Relaxed structures from a DFT study of S at the coincidence interface of Cu(111) with β-Si3N4(0001)

They can include metastable forms and reference structures, such as a clean host or a free molecule. Learned potentials proposed many of the starting structures, and made any amorphous part.

A periodic cell (Cu59N32SSi24), relaxed in r2SCAN with the first 23 atoms held:
116
Lattice="7.5849 0 0 -3.7924 6.5687 0 0 0 25.8632" pbc="T T T"
N 2.398 0.211 22.353
N 6.218 1.977 22.353
Si 0.215 2.674 22.405
N 0.006 4.386 22.438
N 2.779 4.402 22.353
Si -1.581 5.061 22.405
Si 1.384 5.423 22.405
Si 2.376 1.151 23.797
Si 5.415 1.488 23.797
N 1.024 2.183 23.835
N 3.799 2.197 23.798
Si 3.604 3.951 23.797
N -2.411 4.607 23.835
N 1.406 6.37 23.835
Cu 0.073 2.855 25.473
Cu -1.353 5.094 25.473
Cu 1.299 5.21 25.473
Cu 3.699 0.677 25.832
Cu 5.165 2.87 25.832
Cu 2.532 3.043 25.832
Cu 1.276 0.68 25.851
Cu 6.373 0.77 25.851
Cu 3.747 5.14 25.851
Cu 0.001 4.398 1.666
Cu 5.048 0.01 1.948
Cu 1.259 2.223 1.949
Cu 0.003 0.016 2.006
Cu -1.222 2.225 1.966
Cu 3.793 2.211 1.983
Cu -2.516 4.396 1.95
Cu 2.487 4.426 1.964
Cu -1.271 6.544 1.97
Cu -0.004 1.499 4.028
Cu 2.513 1.489 4.015
Cu 5.056 1.494 4.011
Cu -1.255 3.697 3.975
Cu 1.234 3.691 3.982
Cu 3.775 3.695 4.015
Cu -2.537 5.87 4.042
Cu -0.007 5.853 3.978
Cu 2.512 5.876 4.024
Cu 1.236 0.794 6.101
Cu 3.776 0.771 6.057
Cu 6.301 0.78 6.074
Cu -0.022 2.969 6.075
Cu 2.498 2.97 6.073
Cu 5.043 2.976 6.054
Cu -1.287 5.162 6.067
Cu 1.242 5.157 6.064
Cu 3.763 5.164 6.092
Cu 2.491 0.08 8.142
Cu 5.043 0.071 8.115
Cu 3.776 2.239 8.111
Cu 6.282 2.228 8.139
Cu 5.02 4.438 8.134
Cu -0.054 4.46 8.078
Cu -0.032 0.067 8.168
Cu 1.237 2.257 8.169
Cu 2.518 4.44 8.156
S 1.097 3.836 10.142
Cu 2.547 1.49 10.227
Cu 5.03 1.496 10.218
Cu -1.283 3.713 10.185
Cu 3.853 3.669 10.223
Cu -2.543 5.894 10.224
Cu -0.029 5.907 10.165
Cu 2.512 5.878 10.249
Cu -0.025 1.509 10.273
Cu 2.469 2.962 12.244
Cu 6.268 0.616 12.267
Cu 3.802 0.683 12.267
Cu 1.217 0.838 12.273
Cu 5.136 2.964 12.267
Cu 3.972 5.123 12.262
N 0.028 4.372 13.47
Si 0.298 2.639 13.611
N 2.725 4.385 13.639
Si -1.602 4.999 13.623
Si 1.38 5.487 13.607
N 2.467 0.135 13.673
N 6.25 2.045 13.661
N 3.806 2.188 14.996
Si 2.431 1.135 15.083
Si 5.404 1.523 15.079
N 1.041 2.166 15.122
Si 3.585 3.905 15.07
N -2.409 4.589 15.119
N 1.418 6.371 15.117
N 0.013 4.379 16.516
N 2.798 4.388 16.547
N 2.405 0.216 16.559
N 6.213 1.964 16.554
Si 0.211 2.663 16.556
Si -1.572 5.064 16.558
Si 1.4 5.409 16.554
Si 2.416 1.162 18.006
Si 5.388 1.505 18.003
N 1.014 2.177 18.015
N 3.803 2.191 17.991
Si 3.604 3.906 18.001
N -2.401 4.613 18.014
N 1.419 6.351 18.011
N 2.393 0.221 19.461
N 6.213 1.96 19.459
Si 0.208 2.669 19.471
N 0.008 4.383 19.47
N 2.797 4.398 19.456
Si -1.576 5.067 19.472
Si 1.394 5.413 19.47
Si 2.409 1.169 20.91
Si 5.384 1.504 20.909
N 1.011 2.184 20.925
N 3.8 2.195 20.931
Si 3.605 3.912 20.909
N -2.401 4.615 20.925
N 1.412 6.354 20.923

A periodic cell (Cu59N32SSi24), relaxed in r2SCAN with the first 23 atoms held:
116
Lattice="7.5849 0 0 -3.7924 6.5687 0 0 0 25.8632" pbc="T T T"
N 2.398 0.211 22.353
N 6.218 1.977 22.353
Si 0.215 2.674 22.405
N 0.006 4.386 22.438
N 2.779 4.402 22.353
Si -1.581 5.061 22.405
Si 1.384 5.423 22.405
Si 2.376 1.151 23.797
Si 5.415 1.488 23.797
N 1.024 2.183 23.835
N 3.799 2.197 23.798
Si 3.604 3.951 23.797
N -2.411 4.607 23.835
N 1.406 6.37 23.835
Cu 0.073 2.855 25.473
Cu -1.353 5.094 25.473
Cu 1.299 5.21 25.473
Cu 3.699 0.677 25.832
Cu 5.165 2.87 25.832
Cu 2.532 3.043 25.832
Cu 1.276 0.68 25.851
Cu 6.373 0.77 25.851
Cu 3.747 5.14 25.851
Cu 0.01 4.357 1.666
Cu 1.272 2.181 1.941
Cu -2.507 4.353 1.938
Cu -1.26 6.495 1.947
Cu 1.265 6.532 1.927
Cu -1.212 2.188 1.959
Cu 3.801 2.169 1.973
Cu 2.504 4.386 1.961
Cu 3.8 6.553 1.996
Cu 0.013 5.771 3.949
Cu 0.012 1.421 4.012
Cu 2.532 1.405 3.992
Cu 5.073 1.409 3.989
Cu -1.243 3.616 3.965
Cu 1.254 3.613 3.96
Cu 3.798 3.614 3.995
Cu -2.518 5.789 4
Cu 2.527 5.798 4.005
Cu 1.264 0.665 6.048
Cu 3.8 0.651 6.034
Cu 5.065 2.846 6.032
Cu 0.007 2.856 6.045
Cu 2.529 2.854 6.032
Cu -1.252 5.042 6.022
Cu 1.267 5.04 6.038
Cu 3.798 5.051 6.048
Cu 6.327 0.659 6.055
Cu 1.273 2.098 8.093
Cu 3.796 2.09 8.09
Cu 6.333 2.081 8.114
Cu -0.008 4.302 8.077
Cu 2.557 4.298 8.1
Cu 5.064 4.279 8.052
Cu -1.275 6.478 8.088
Cu 1.272 6.474 8.097
Cu 3.793 6.496 8.121
Cu 1.256 3.65 10.046
Cu 2.575 1.316 10.129
Cu -1.262 3.54 10.112
Cu -2.545 5.639 10.108
Cu -0.017 5.745 10.132
Cu 5.06 1.335 10.196
Cu 0.01 1.35 10.223
Cu 3.835 3.497 10.157
Cu 2.532 5.746 10.195
S 1.338 2.473 11.884
Cu 1.295 0.282 12.135
Cu 3.855 0.497 12.233
Cu 6.273 0.495 12.24
Cu 5.195 2.842 12.198
Cu 3.859 4.856 12.228
N 6.26 1.981 13.649
N -0.047 4.443 13.575
N 2.475 0.187 13.691
Si 0.193 2.756 13.708
N 2.717 4.507 13.721
Si -1.657 5.073 13.674
Si 1.347 5.498 13.684
N 3.796 2.247 15.006
Si 2.432 1.194 15.08
Si 5.379 1.557 15.09
N 1.032 2.223 15.113
Si 3.553 3.963 15.088
N -2.431 4.622 15.146
N 1.345 6.422 15.164
N -0.003 4.409 16.547
N 2.382 0.258 16.555
N 6.209 1.991 16.56
Si 0.203 2.695 16.574
N 2.776 4.425 16.577
Si -1.585 5.103 16.572
Si 1.379 5.445 16.584
Si 2.412 1.187 18.011
Si 5.381 1.534 18.012
N 1.01 2.201 18.022
N 3.797 2.218 17.998
Si 3.594 3.934 18.013
N -2.411 4.641 18.023
N 1.404 6.383 18.036
N 2.39 0.237 19.461
N 6.21 1.98 19.466
Si 0.205 2.687 19.479
N 0.004 4.4 19.481
N 2.79 4.415 19.469
Si -1.58 5.083 19.477
Si 1.388 5.43 19.482
Si 2.409 1.176 20.913
Si 5.381 1.514 20.912
N 1.011 2.191 20.928
N 3.798 2.203 20.934
Si 3.604 3.919 20.911
N -2.403 4.623 20.927
N 1.408 6.365 20.934

A periodic cell (Cu60N32SSi24), relaxed in r2SCAN with the first 23 atoms held:
117
Lattice="7.5849 0 0 -3.7924 6.5687 0 0 0 25.8632" pbc="T T T"
N 2.398 0.211 22.353
N 6.218 1.977 22.353
Si 0.215 2.674 22.405
N 0.006 4.386 22.438
N 2.779 4.402 22.353
Si -1.581 5.061 22.405
Si 1.384 5.423 22.405
Si 2.376 1.151 23.797
Si 5.415 1.488 23.797
N 1.024 2.183 23.835
N 3.799 2.197 23.798
Si 3.604 3.951 23.797
N -2.411 4.607 23.835
N 1.406 6.37 23.835
Cu 0.073 2.855 25.473
Cu -1.353 5.094 25.473
Cu 1.299 5.21 25.473
Cu 3.699 0.677 25.832
Cu 5.165 2.87 25.832
Cu 2.532 3.043 25.832
Cu 1.276 0.68 25.851
Cu 6.373 0.77 25.851
Cu 3.747 5.14 25.851
Cu 0.041 4.352 1.658
Cu -1.178 2.187 1.946
Cu 1.304 2.174 1.939
Cu -2.474 4.351 1.924
Cu -1.231 6.487 1.939
Cu 1.294 6.524 1.919
Cu 3.833 2.161 1.961
Cu 2.534 4.378 1.958
Cu -3.758 6.548 1.987
Cu -1.182 3.611 3.945
Cu 0.072 5.758 3.935
Cu 0.07 1.411 3.997
Cu 2.593 1.39 3.975
Cu 5.133 1.398 3.969
Cu 1.312 3.601 3.954
Cu 3.859 3.6 3.97
Cu -2.461 5.777 3.981
Cu 2.587 5.785 3.992
Cu 1.352 0.645 6.02
Cu 3.888 0.633 6.013
Cu 6.411 0.64 6.028
Cu 0.086 2.843 6.027
Cu 2.612 2.835 5.995
Cu 5.151 2.837 5.998
Cu -1.166 5.031 6.01
Cu 1.353 5.028 6.023
Cu 3.894 5.023 6.018
Cu 3.901 2.081 8.04
Cu 2.674 4.273 8.043
Cu -1.164 2.066 8.074
Cu 1.369 2.075 8.052
Cu -2.388 4.254 8.055
Cu 0.107 4.291 8.06
Cu -3.673 6.435 8.056
Cu -1.157 6.472 8.079
Cu 1.386 6.462 8.087
Cu 1.467 3.631 9.988
Cu 0.075 1.193 10.056
Cu 2.682 1.353 10.107
Cu -1.086 3.503 10.117
Cu 3.991 3.516 10.109
Cu -2.364 5.638 10.117
Cu 0.114 5.741 10.124
Cu 5.134 1.328 10.162
Cu 2.639 5.706 10.175
S 0.629 2.566 11.731
Cu 1.354 0.472 12.083
Cu 6.293 0.504 12.249
Cu 3.874 0.581 12.219
Cu 5.198 2.846 12.199
Cu 2.767 2.949 12.175
Cu 4.009 4.984 12.213
N 2.465 0.281 13.682
N 6.183 2.005 13.71
N 2.682 4.407 13.659
N -0.082 4.511 13.662
Si -1.689 5.164 13.659
Si 1.346 5.517 13.663
Si 0.07 2.821 13.798
Si 2.394 1.23 15.101
Si 5.342 1.552 15.134
N 0.99 2.251 15.13
N 3.77 2.261 15.069
Si 3.54 3.972 15.094
N -2.475 4.691 15.136
N 1.384 6.409 15.166
N 2.364 0.277 16.56
N 6.183 2.004 16.588
Si 0.173 2.712 16.605
N -0.035 4.424 16.567
N 2.751 4.426 16.578
Si -1.615 5.125 16.573
Si 1.359 5.447 16.593
Si 2.398 1.197 18.022
Si 5.362 1.539 18.035
N 0.996 2.21 18.034
N 3.781 2.226 18.018
Si 3.576 3.94 18.017
N -2.434 4.654 18.023
N 1.387 6.388 18.043
N 2.379 0.239 19.464
N 6.201 1.984 19.479
Si 0.194 2.692 19.492
N -0.01 4.403 19.485
N 2.776 4.419 19.474
Si -1.594 5.087 19.478
Si 1.374 5.433 19.489
Si 2.405 1.177 20.918
Si 5.374 1.515 20.922
N 1.009 2.193 20.93
N 3.792 2.205 20.937
Si 3.598 3.921 20.913
N -2.41 4.625 20.927
N 1.4 6.367 20.937

A periodic cell (Cu59N32SSi24), relaxed in r2SCAN with the first 23 atoms held:
116
Lattice="7.5849 0 0 -3.7924 6.5687 0 0 0 25.8632" pbc="T T T"
N 2.398 0.211 22.353
N 6.218 1.977 22.353
Si 0.215 2.674 22.405
N 0.006 4.386 22.438
N 2.779 4.402 22.353
Si -1.581 5.061 22.405
Si 1.384 5.423 22.405
Si 2.376 1.151 23.797
Si 5.415 1.488 23.797
N 1.024 2.183 23.835
N 3.799 2.197 23.798
Si 3.604 3.951 23.797
N -2.411 4.607 23.835
N 1.406 6.37 23.835
Cu 0.073 2.855 25.473
Cu -1.353 5.094 25.473
Cu 1.299 5.21 25.473
Cu 3.699 0.677 25.832
Cu 5.165 2.87 25.832
Cu 2.532 3.043 25.832
Cu 1.276 0.68 25.851
Cu 6.373 0.77 25.851
Cu 3.747 5.14 25.851
Cu 0.017 4.393 1.669
Cu 5.064 0.004 1.944
Cu 1.276 2.216 1.939
Cu -2.497 4.391 1.932
Cu 0.015 0.012 1.998
Cu -1.203 2.222 1.957
Cu 3.809 2.203 1.973
Cu 2.508 4.419 1.959
Cu -1.253 6.536 1.958
Cu 0.029 1.487 4.01
Cu 2.546 1.471 3.994
Cu 5.089 1.482 3.999
Cu -1.229 3.686 3.963
Cu 1.265 3.677 3.965
Cu 3.814 3.681 3.991
Cu 0.023 5.839 3.968
Cu -2.502 5.851 4.008
Cu 2.542 5.862 4.013
Cu 3.826 0.749 6.038
Cu 2.552 2.945 6.021
Cu 0.016 2.959 6.047
Cu 5.084 2.955 6.046
Cu 1.292 0.754 6.055
Cu 6.353 0.757 6.056
Cu -1.237 5.137 6.055
Cu 1.284 5.136 6.051
Cu 3.824 5.143 6.051
Cu 0.053 0.044 8.112
Cu 2.571 0.038 8.133
Cu 5.103 0.039 8.104
Cu -1.247 2.22 8.12
Cu 1.284 2.23 8.061
Cu 3.816 2.215 8.091
Cu -2.509 4.42 8.111
Cu 0.014 4.427 8.111
Cu 2.571 4.394 8.078
Cu 2.487 1.548 10.141
Cu 1.267 3.69 10.095
Cu 2.684 5.804 10.075
Cu 0.017 1.542 10.172
Cu 5.056 1.537 10.166
Cu 3.846 3.638 10.206
Cu -1.232 3.704 10.152
Cu -2.438 5.874 10.223
Cu 0.041 5.872 10.171
S 1.599 6.435 11.867
Cu 1.127 0.916 12.223
Cu 3.557 0.972 12.244
Cu 5.197 2.978 12.244
Cu 2.346 3.061 12.21
Cu 3.989 5.086 12.228
N -0.022 4.389 13.54
Si 0.199 2.651 13.65
Si -1.642 5.035 13.638
N 2.359 0.183 13.658
N 6.19 2.108 13.687
N 2.753 4.373 13.671
Si 1.374 5.36 13.726
N 3.781 2.174 15.028
Si 2.387 1.151 15.091
Si 5.391 1.534 15.067
N 1.011 2.192 15.129
Si 3.583 3.888 15.101
N -2.435 4.609 15.135
N 1.401 6.37 15.111
N -0.005 4.391 16.536
N 2.379 0.224 16.562
N 6.194 1.958 16.562
Si 0.185 2.672 16.567
N 2.78 4.393 16.564
Si -1.592 5.074 16.569
Si 1.384 5.416 16.573
Si 2.401 1.168 18.01
Si 5.373 1.512 18.01
N 1 2.184 18.019
N 3.788 2.196 18.003
Si 3.59 3.91 18.014
N -2.415 4.616 18.023
N 1.403 6.359 18.021
N 2.384 0.223 19.463
N 6.204 1.964 19.463
Si 0.199 2.672 19.476
N -0.001 4.386 19.478
N 2.786 4.403 19.466
Si -1.585 5.07 19.476
Si 1.383 5.416 19.478
Si 2.406 1.17 20.911
Si 5.379 1.507 20.913
N 1.008 2.185 20.927
N 3.795 2.196 20.934
Si 3.601 3.913 20.912
N -2.405 4.616 20.929
N 1.405 6.357 20.928

A periodic cell (Cu59N32SSi24), relaxed in r2SCAN with the first 23 atoms held:
116
Lattice="7.5849 0 0 -3.7924 6.5687 0 0 0 25.8632" pbc="T T T"
N 2.398 0.211 22.353
N 6.218 1.977 22.353
Si 0.215 2.674 22.405
N 0.006 4.386 22.438
N 2.779 4.402 22.353
Si -1.581 5.061 22.405
Si 1.384 5.423 22.405
Si 2.376 1.151 23.797
Si 5.415 1.488 23.797
N 1.024 2.183 23.835
N 3.799 2.197 23.798
Si 3.604 3.951 23.797
N -2.411 4.607 23.835
N 1.406 6.37 23.835
Cu 0.073 2.855 25.473
Cu -1.353 5.094 25.473
Cu 1.299 5.21 25.473
Cu 3.699 0.677 25.832
Cu 5.165 2.87 25.832
Cu 2.532 3.043 25.832
Cu 1.276 0.68 25.851
Cu 6.373 0.77 25.851
Cu 3.747 5.14 25.851
Cu 0.009 4.379 1.668
Cu 1.27 2.204 1.947
Cu -2.507 4.376 1.948
Cu 1.263 6.559 1.946
Cu 0.009 0.001 2.004
Cu -1.212 2.209 1.965
Cu 3.8 2.191 1.981
Cu 2.5 4.411 1.962
Cu -1.261 6.517 1.96
Cu 2.528 1.441 4.002
Cu 0.013 1.461 4.03
Cu 5.074 1.454 4.008
Cu -1.24 3.66 3.973
Cu 1.254 3.655 3.971
Cu 3.793 3.657 4.007
Cu -2.518 5.83 4.027
Cu 0.011 5.813 3.976
Cu 2.528 5.84 4.024
Cu 3.789 0.716 6.046
Cu 2.518 2.9 6.034
Cu 5.065 2.92 6.045
Cu 1.263 0.721 6.095
Cu 6.33 0.725 6.085
Cu 0.001 2.922 6.065
Cu -1.257 5.099 6.067
Cu 1.263 5.101 6.061
Cu 3.798 5.113 6.074
Cu 5.056 0.006 8.084
Cu 1.259 2.175 8.143
Cu 3.793 2.18 8.101
Cu 6.32 2.187 8.133
Cu 2.542 4.338 8.068
Cu -2.526 4.375 8.112
Cu 0.003 4.377 8.124
Cu -1.262 6.561 8.153
Cu 3.789 6.555 8.176
Cu 2.538 1.481 10.216
Cu 5.024 1.488 10.19
Cu 3.827 3.616 10.195
Cu -1.245 3.67 10.153
Cu 1.271 3.654 10.165
Cu -2.427 5.839 10.244
Cu 0.047 5.847 10.171
Cu 0.012 1.531 10.255
S 2.541 5.717 10.465
Cu 6.225 0.586 12.245
Cu 5.154 2.931 12.227
Cu 3.773 0.681 12.273
Cu 1.211 0.886 12.258
Cu 2.475 2.958 12.287
Cu 4.011 5.078 12.26
N -0.021 4.384 13.481
N 6.259 2 13.64
Si 0.284 2.659 13.611
N 2.694 4.424 13.649
Si -1.65 5.03 13.614
Si 1.322 5.497 13.643
N 2.429 0.169 13.673
N 3.795 2.212 14.982
Si 2.417 1.159 15.086
Si 5.391 1.533 15.076
N 1.031 2.195 15.124
Si 3.564 3.932 15.071
N -2.426 4.604 15.122
N 1.381 6.387 15.14
N 6.203 1.975 16.55
N -0.002 4.393 16.524
N 2.39 0.232 16.557
Si 0.2 2.679 16.559
N 2.783 4.404 16.553
Si -1.587 5.079 16.557
Si 1.384 5.421 16.57
Si 2.407 1.173 18.007
Si 5.379 1.517 18.004
N 1.005 2.188 18.015
N 3.794 2.202 17.987
Si 3.596 3.917 18.003
N -2.41 4.625 18.014
N 1.41 6.364 18.022
N 2.388 0.228 19.459
N 6.207 1.969 19.459
Si 0.203 2.676 19.473
N 0.003 4.39 19.472
N 2.791 4.404 19.46
Si -1.582 5.074 19.471
Si 1.388 5.42 19.476
Si 2.407 1.171 20.911
Si 5.381 1.509 20.91
N 1.009 2.187 20.925
N 3.797 2.198 20.93
Si 3.603 3.915 20.909
N -2.403 4.619 20.925
N 1.409 6.358 20.927

A periodic cell (Cu60N32SSi24), relaxed in r2SCAN with the first 23 atoms held:
117
Lattice="7.5849 0 0 -3.7924 6.5687 0 0 0 25.8632" pbc="T T T"
N 2.398 0.211 22.353
N 6.218 1.977 22.353
Si 0.215 2.674 22.405
N 0.006 4.386 22.438
N 2.779 4.402 22.353
Si -1.581 5.061 22.405
Si 1.384 5.423 22.405
Si 2.376 1.151 23.797
Si 5.415 1.488 23.797
N 1.024 2.183 23.835
N 3.799 2.197 23.798
Si 3.604 3.951 23.797
N -2.411 4.607 23.835
N 1.406 6.37 23.835
Cu 0.073 2.855 25.473
Cu -1.353 5.094 25.473
Cu 1.299 5.21 25.473
Cu 3.699 0.677 25.832
Cu 5.165 2.87 25.832
Cu 2.532 3.043 25.832
Cu 1.276 0.68 25.851
Cu 6.373 0.77 25.851
Cu 3.747 5.14 25.851
Cu -0.012 4.373 1.654
Cu -1.233 2.204 1.94
Cu 1.248 2.199 1.914
Cu 2.478 4.406 1.939
Cu 5.058 4.367 1.92
Cu -1.281 6.508 1.928
Cu 1.245 6.551 1.915
Cu 3.779 2.186 1.956
Cu 3.78 6.565 1.979
Cu 2.49 1.435 3.949
Cu -1.286 3.643 3.933
Cu 1.21 3.643 3.918
Cu -0.027 5.801 3.915
Cu 5.033 1.443 3.963
Cu -0.033 1.455 3.963
Cu 3.757 3.644 3.966
Cu -2.56 5.815 3.963
Cu 2.489 5.83 3.976
Cu 1.188 0.711 5.968
Cu 3.739 0.698 5.976
Cu 6.275 0.714 6.009
Cu -0.059 2.897 5.984
Cu 2.47 2.894 5.976
Cu 5.005 2.891 6.01
Cu -1.316 5.08 5.964
Cu 1.213 5.082 5.981
Cu 3.744 5.096 6.01
Cu 1.178 2.138 7.997
Cu 3.715 2.135 8.046
Cu -0.087 4.349 7.979
Cu 2.495 4.342 8.03
Cu 4.992 4.335 8.027
Cu -1.399 6.547 7.954
Cu 1.216 6.543 8.002
Cu 6.259 2.147 8.099
Cu 3.703 6.549 8.083
Cu 1.17 3.619 9.905
Cu -0.181 5.892 9.867
Cu 2.431 1.389 10.033
Cu 3.771 3.543 10.121
Cu -1.315 3.648 10.101
Cu -2.665 5.713 10.078
Cu 2.43 5.771 10.135
Cu -0.107 1.394 10.222
Cu 4.972 1.413 10.155
Cu 0.701 4.99 11.746
S 1.366 2.513 11.878
Cu 1.145 0.314 12.145
Cu 6.1 0.473 12.222
Cu 3.64 0.72 12.156
Cu 5.206 2.898 12.196
Cu 3.782 4.853 12.233
N 6.249 1.955 13.648
N -0.033 4.433 13.609
N 2.395 0.167 13.684
Si 0.192 2.71 13.719
Si -1.699 5.042 13.667
N 2.748 4.469 13.81
Si 1.418 5.472 13.821
N 3.793 2.205 15.035
Si 2.418 1.158 15.086
Si 5.385 1.556 15.111
N 1.028 2.203 15.13
Si 3.582 3.916 15.15
N -2.405 4.574 15.177
N 1.355 6.424 15.228
N 2.381 0.236 16.567
N 6.216 1.989 16.577
Si 0.213 2.683 16.591
N 0.017 4.397 16.564
N 2.79 4.408 16.617
Si -1.571 5.082 16.592
Si 1.397 5.428 16.634
Si 2.419 1.172 18.02
Si 5.39 1.528 18.028
N 1.019 2.188 18.034
N 3.804 2.204 18.013
Si 3.608 3.918 18.046
N -2.396 4.621 18.042
N 1.417 6.378 18.064
N 2.396 0.227 19.47
N 6.218 1.978 19.476
Si 0.213 2.68 19.488
N 0.015 4.393 19.489
N 2.796 4.408 19.487
Si -1.57 5.075 19.491
Si 1.396 5.422 19.503
Si 2.414 1.173 20.918
Si 5.384 1.512 20.919
N 1.017 2.187 20.933
N 3.802 2.199 20.937
Si 3.609 3.913 20.925
N -2.399 4.616 20.933
N 1.41 6.365 20.941

A periodic cell (Cu59N32SSi24), relaxed in r2SCAN with the first 23 atoms held:
116
Lattice="7.5849 0 0 -3.7924 6.5687 0 0 0 25.8632" pbc="T T T"
N 2.398 0.211 22.353
N 6.218 1.977 22.353
Si 0.215 2.674 22.405
N 0.006 4.386 22.438
N 2.779 4.402 22.353
Si -1.581 5.061 22.405
Si 1.384 5.423 22.405
Si 2.376 1.151 23.797
Si 5.415 1.488 23.797
N 1.024 2.183 23.835
N 3.799 2.197 23.798
Si 3.604 3.951 23.797
N -2.411 4.607 23.835
N 1.406 6.37 23.835
Cu 0.073 2.855 25.473
Cu -1.353 5.094 25.473
Cu 1.299 5.21 25.473
Cu 3.699 0.677 25.832
Cu 5.165 2.87 25.832
Cu 2.532 3.043 25.832
Cu 1.276 0.68 25.851
Cu 6.373 0.77 25.851
Cu 3.747 5.14 25.851
Cu 0.015 4.389 1.673
Cu 5.062 0.002 1.944
Cu 1.275 2.21 1.944
Cu -2.499 4.386 1.943
Cu 0.016 0.008 2.004
Cu -1.204 2.214 1.958
Cu 3.806 2.196 1.976
Cu 2.506 4.415 1.962
Cu -1.256 6.531 1.959
Cu 0.024 1.48 4.023
Cu 2.543 1.464 4.005
Cu 5.085 1.474 4.007
Cu -1.226 3.668 3.962
Cu 1.267 3.666 3.972
Cu 3.807 3.666 4.004
Cu -2.503 5.843 4.019
Cu 0.021 5.833 3.966
Cu 2.54 5.853 4.014
Cu 3.817 0.741 6.047
Cu -1.234 5.111 6.039
Cu 1.282 5.125 6.048
Cu 1.283 0.743 6.068
Cu 6.347 0.744 6.068
Cu 0.017 2.944 6.061
Cu 2.54 2.938 6.059
Cu 5.086 2.944 6.057
Cu 3.813 5.13 6.059
Cu 0.03 0.02 8.141
Cu 5.096 0.026 8.101
Cu -1.243 2.199 8.141
Cu 1.271 2.194 8.098
Cu 3.818 2.213 8.085
Cu -2.503 4.418 8.116
Cu 0.036 4.398 8.114
Cu 2.564 4.418 8.115
Cu -1.24 6.567 8.079
Cu -1.215 3.703 10.143
Cu 1.291 3.672 10.134
Cu 0.079 5.813 10.125
Cu -0.033 1.504 10.233
Cu 5.064 1.489 10.204
Cu 3.879 3.724 10.195
Cu -2.466 5.891 10.22
Cu 2.555 5.862 10.226
S 2.691 1.622 10.522
Cu 6.292 0.643 12.249
Cu 5.242 3.046 12.24
Cu 3.984 5.152 12.243
Cu 3.888 0.526 12.291
Cu 1.165 0.898 12.291
Cu 2.498 3.045 12.288
N 0.006 4.374 13.517
Si 0.261 2.64 13.628
N 2.719 4.436 13.645
Si -1.622 5.011 13.635
Si 1.343 5.502 13.627
N 2.447 0.154 13.659
N 6.215 2.055 13.673
N 3.776 2.208 14.991
Si 2.41 1.146 15.081
Si 5.374 1.54 15.087
N 1.017 2.169 15.132
Si 3.567 3.928 15.079
N -2.43 4.609 15.13
N 1.396 6.387 15.133
N -0.002 4.388 16.528
N 2.395 0.226 16.558
N 6.191 1.98 16.56
Si 0.193 2.671 16.564
N 2.78 4.402 16.555
Si -1.586 5.075 16.565
Si 1.382 5.421 16.566
Si 2.404 1.169 18.007
Si 5.374 1.515 18.011
N 1.001 2.181 18.018
N 3.789 2.2 17.993
Si 3.592 3.915 18.005
N -2.414 4.623 18.019
N 1.406 6.362 18.021
N 2.387 0.225 19.461
N 6.205 1.967 19.463
Si 0.2 2.673 19.475
N 0.001 4.388 19.474
N 2.788 4.404 19.462
Si -1.583 5.072 19.474
Si 1.385 5.418 19.476
Si 2.406 1.17 20.91
Si 5.379 1.508 20.912
N 1.008 2.186 20.925
N 3.796 2.197 20.932
Si 3.602 3.914 20.91
N -2.405 4.617 20.927
N 1.407 6.358 20.928
